Relaxed structures: Im-3m Ta(110) on R-3m Bi3Se4(0001)

12 cells of Ta(110) on 6 of Bi3Se4(0001), with [1-1-1] along [1-210]; the film is strained by +4.8% and +0.8% in the plane and −3.1% along its normal. The learned potential PET-MAD placed the film on the substrate, for up to three pairs of terminations. DFT then relaxed up to 6 Å on each side of the interface, with the rest of the substrate held and the rest of the film rigid, and the same atoms of each slab alone.

The interface (Bi18Se24Ta60), relaxed in r2SCAN+rVV10:
102
Lattice="-8.6541 0 0 2.1635 -11.242 0 0 0 34.56" pbc="T T F"
Se -2.166 -11.24 6.537
Se 2.162 -11.24 6.537
Se -4.329 -7.493 6.537
Se -0.002 -7.493 6.537
Se -6.493 -3.745 6.537
Se -2.166 -3.745 6.537
Bi -6.49 -8.743 7.93
Bi -2.163 -8.743 7.93
Bi -4.326 -4.996 7.93
Bi 0.001 -4.996 7.93
Bi -6.49 -1.249 7.93
Bi -2.163 -1.249 7.93
Se -4.328 -9.992 9.915
Se -0.001 -9.992 9.915
Se -6.491 -6.245 9.915
Se -2.165 -6.245 9.915
Se -4.328 -2.497 9.915
Se -0.001 -2.497 9.915
Bi -4.327 -7.495 11.546
Bi 0 -7.495 11.546
Bi -6.491 -3.747 11.546
Bi -2.163 -3.747 11.546
Bi -4.327 0 11.546
Bi 0 0 11.546
Se -4.322 -5.099 13.001
Se -6.488 -1.184 12.997
Se -2.113 -8.803 13.136
Se -6.435 -8.709 13.098
Se -0.005 -5 13.066
Se -3.208 -1.846 13.509
Bi -0.837 -0.913 14.381
Bi 0.123 -9.391 14.932
Bi -3.792 -7.925 16.389
Bi -2.758 -4.896 16.432
Bi -5.021 -2.964 16.557
Bi 0.446 -3.789 16.738
Se -2.009 -10.107 17.077
Se -5.942 -6.285 17.204
Se -2.124 -1.443 17.29
Se -0.621 -6.86 17.367
Se -7.239 -0.805 17.359
Se 1.567 -9.458 17.462
Ta -2.391 -8.158 19.024
Ta -4.326 -5.225 19.04
Ta -3.292 -10.958 19.15
Ta -0.4 -10.837 19.078
Ta -5.224 -8.063 19.087
Ta -7.262 -5.238 19.143
Ta -0.567 -2.395 19.11
Ta -1.493 -5.181 19.158
Ta -6.325 -2.488 19.154
Ta -3.516 -2.513 19.166
Ta -6.14 -10.883 19.331
Ta 0.527 -8.027 19.286
Ta -3.368 -6.655 21.337
Ta -4.253 -9.452 21.383
Ta -1.387 -9.469 21.363
Ta -6.229 -6.639 21.392
Ta -0.5 -6.636 21.436
Ta -5.318 -3.866 21.381
Ta -2.462 -3.863 21.403
Ta 0.425 -3.839 21.407
Ta -4.427 -1.037 21.407
Ta -1.552 -1.038 21.39
Ta 1.494 -9.453 21.473
Ta -7.298 -1.071 21.453
Ta -6.146 -10.871 23.639
Ta -3.261 -10.871 23.639
Ta -0.376 -10.871 23.639
Ta -5.244 -8.06 23.639
Ta -2.36 -8.06 23.639
Ta 0.525 -8.06 23.639
Ta -7.227 -5.25 23.639
Ta -4.343 -5.25 23.639
Ta -1.458 -5.25 23.639
Ta -6.326 -2.439 23.639
Ta -3.441 -2.439 23.639
Ta -0.556 -2.439 23.639
Ta -4.247 -9.463 25.94
Ta -1.363 -9.463 25.94
Ta 1.522 -9.463 25.94
Ta -6.231 -6.653 25.94
Ta -3.346 -6.653 25.94
Ta -0.461 -6.653 25.94
Ta -5.329 -3.842 25.94
Ta -2.445 -3.842 25.94
Ta 0.44 -3.842 25.94
Ta -7.312 -1.032 25.94
Ta -4.428 -1.032 25.94
Ta -1.543 -1.032 25.94
Ta -6.134 -10.867 28.061
Ta -3.25 -10.867 28.061
Ta -0.365 -10.867 28.061
Ta -5.233 -8.056 28.061
Ta -2.348 -8.056 28.061
Ta 0.537 -8.056 28.061
Ta -7.216 -5.246 28.061
Ta -4.331 -5.246 28.061
Ta -1.447 -5.246 28.061
Ta -6.315 -2.435 28.061
Ta -3.43 -2.435 28.061
Ta -0.545 -2.435 28.061

The strained slab of Im-3m Ta(110) alone (Ta60), relaxed in r2SCAN+rVV10:
60
Lattice="-8.6541 0 0 2.1635 -11.242 0 0 0 22.4" pbc="T T F"
Ta -6.18 -10.879 6.772
Ta -3.294 -10.88 6.771
Ta -0.41 -10.883 6.771
Ta -5.277 -8.07 6.771
Ta -2.394 -8.07 6.771
Ta 0.493 -8.072 6.772
Ta -7.261 -5.259 6.771
Ta -4.378 -5.26 6.771
Ta -1.492 -5.258 6.772
Ta -6.358 -2.451 6.772
Ta -3.472 -2.451 6.771
Ta -0.589 -2.45 6.771
Ta -4.287 -9.476 8.929
Ta -1.402 -9.476 8.929
Ta 1.483 -9.476 8.93
Ta -6.27 -6.666 8.929
Ta -3.385 -6.665 8.929
Ta -0.5 -6.666 8.928
Ta -5.368 -3.855 8.93
Ta -2.483 -3.855 8.93
Ta 0.401 -3.855 8.929
Ta -7.352 -1.045 8.928
Ta -4.467 -1.045 8.929
Ta -1.582 -1.045 8.929
Ta -6.183 -10.884 11.2
Ta -3.298 -10.884 11.2
Ta -0.413 -10.884 11.2
Ta -5.281 -8.073 11.2
Ta -2.396 -8.073 11.2
Ta 0.488 -8.073 11.2
Ta -7.264 -5.263 11.2
Ta -4.38 -5.263 11.2
Ta -1.495 -5.263 11.2
Ta -6.363 -2.452 11.2
Ta -3.478 -2.452 11.2
Ta -0.593 -2.452 11.2
Ta -4.284 -9.476 13.501
Ta -1.4 -9.476 13.501
Ta 1.485 -9.476 13.501
Ta -6.268 -6.666 13.501
Ta -3.383 -6.666 13.501
Ta -0.498 -6.666 13.501
Ta -5.366 -3.855 13.501
Ta -2.481 -3.855 13.501
Ta 0.403 -3.855 13.501
Ta -7.349 -1.045 13.501
Ta -4.465 -1.045 13.501
Ta -1.58 -1.045 13.501
Ta -6.171 -10.88 15.623
Ta -3.287 -10.88 15.623
Ta -0.402 -10.88 15.623
Ta -5.27 -8.069 15.623
Ta -2.385 -8.069 15.623
Ta 0.5 -8.069 15.623
Ta -7.253 -5.259 15.623
Ta -4.368 -5.259 15.623
Ta -1.484 -5.259 15.623
Ta -6.351 -2.448 15.623
Ta -3.467 -2.448 15.623
Ta -0.582 -2.448 15.623
